Relaxed structures: PoBiBr

In PoBiBr, every Bi atom was replaced by P, As or Sb. Each began in the structure of PoBiBr, and the atoms and the lattice relaxed within its symmetry.

PoBiBr (P3m1), relaxed in r2SCAN+D3(BJ) (VASP):
{"group": "P3m1", "cell": {"a": 4.346, "c": 6.569}, "sites": [["Bi", "1b", "1/3", "2/3", 0.0004], ["Br", "1a", 0, 0, 0.7115], ["Po", "1c", "2/3", "1/3", 0.2752]]}

PoBiBr (P3m1), relaxed in HSE06+D3(BJ) (VASP):
{"group": "P3m1", "cell": {"a": 4.274, "c": 6.357}, "sites": [["Bi", "1b", "1/3", "2/3", 0.0007], ["Br", "1a", 0, 0, 0.7023], ["Po", "1c", "2/3", "1/3", 0.2842]]}

PoBiBr (P3m1), relaxed in vdW-DF-cx (SIESTA):
{"group": "P3m1", "cell": {"a": 4.334, "c": 6.36}, "sites": [["Bi", "1b", "1/3", "2/3", 0.999], ["Br", "1a", 0, 0, 0.6997], ["Po", "1c", "2/3", "1/3", 0.2885]]}

PoPBr (P3m1), relaxed in rev-vdW-DF2 (VASP):
{"group": "P3m1", "cell": {"a": 3.97, "c": 5.994}, "sites": [["Br", "1a", 0, 0, 0.6919], ["P", "1b", "1/3", "2/3", 0.0184], ["Po", "1c", "2/3", "1/3", 0.2768]]}

PoPBr (P3m1), relaxed in r2SCAN+rVV10 (VASP):
{"group": "P3m1", "cell": {"a": 3.967, "c": 6.129}, "sites": [["Br", "1a", 0, 0, 0.6512], ["P", "1b", "1/3", "2/3", 0.0455], ["Po", "1c", "2/3", "1/3", 0.2905]]}

PoPBr (P3m1), relaxed in HSE06+D3(BJ) (VASP):
{"group": "P3m1", "cell": {"a": 3.881, "c": 5.875}, "sites": [["Br", "1a", 0, 0, 0.6855], ["P", "1b", "1/3", "2/3", 0.0215], ["Po", "1c", "2/3", "1/3", 0.2802]]}

PoPBr (P3m1), relaxed in vdW-DF-cx (SIESTA):
{"group": "P3m1", "cell": {"a": 3.942, "c": 6.018}, "sites": [["Br", "1a", 0, 0, 0.7068], ["P", "1b", "1/3", "2/3", 0.0066], ["Po", "1c", "2/3", "1/3", 0.2738]]}

PoAsBr (P3m1), relaxed in rev-vdW-DF2 (VASP):
{"group": "P3m1", "cell": {"a": 4.062, "c": 6.172}, "sites": [["As", "1b", "1/3", "2/3", 0.0088], ["Br", "1a", 0, 0, 0.704], ["Po", "1c", "2/3", "1/3", 0.2744]]}

PoAsBr (P3m1), relaxed in r2SCAN+rVV10 (VASP):
{"group": "P3m1", "cell": {"a": 4.04, "c": 6.2}, "sites": [["As", "1b", "1/3", "2/3", 0.0103], ["Br", "1a", 0, 0, 0.7051], ["Po", "1c", "2/3", "1/3", 0.2719]]}

PoAsBr (P3m1), relaxed in HSE06+D3(BJ) (VASP):
{"group": "P3m1", "cell": {"a": 3.966, "c": 6.041}, "sites": [["As", "1b", "1/3", "2/3", 0.0095], ["Br", "1a", 0, 0, 0.7006], ["Po", "1c", "2/3", "1/3", 0.277]]}

PoAsBr (P3m1), relaxed in vdW-DF-cx (SIESTA):
{"group": "P3m1", "cell": {"a": 4.046, "c": 6.102}, "sites": [["As", "1b", "1/3", "2/3", 0.0061], ["Br", "1a", 0, 0, 0.7007], ["Po", "1c", "2/3", "1/3", 0.2804]]}

PoSbBr (P3m1), relaxed in rev-vdW-DF2 (VASP):
{"group": "P3m1", "cell": {"a": 4.272, "c": 6.425}, "sites": [["Br", "1a", 0, 0, 0.7043], ["Po", "1c", "2/3", "1/3", 0.2807], ["Sb", "1b", "1/3", "2/3", 0.0022]]}

PoSbBr (P3m1), relaxed in r2SCAN+rVV10 (VASP):
{"group": "P3m1", "cell": {"a": 4.253, "c": 6.473}, "sites": [["Br", "1a", 0, 0, 0.7078], ["Po", "1c", "2/3", "1/3", 0.2769], ["Sb", "1b", "1/3", "2/3", 0.0025]]}

PoSbBr (P3m1), relaxed in HSE06+D3(BJ) (VASP):
{"group": "P3m1", "cell": {"a": 4.175, "c": 6.281}, "sites": [["Br", "1a", 0, 0, 0.7007], ["Po", "1c", "2/3", "1/3", 0.284], ["Sb", "1b", "1/3", "2/3", 0.0025]]}

PoSbBr (P3m1), relaxed in vdW-DF-cx (SIESTA):
{"group": "P3m1", "cell": {"a": 4.246, "c": 6.308}, "sites": [["Br", "1a", 0, 0, 0.698], ["Po", "1c", "2/3", "1/3", 0.2884], ["Sb", "1b", "1/3", "2/3", 0.0008]]}
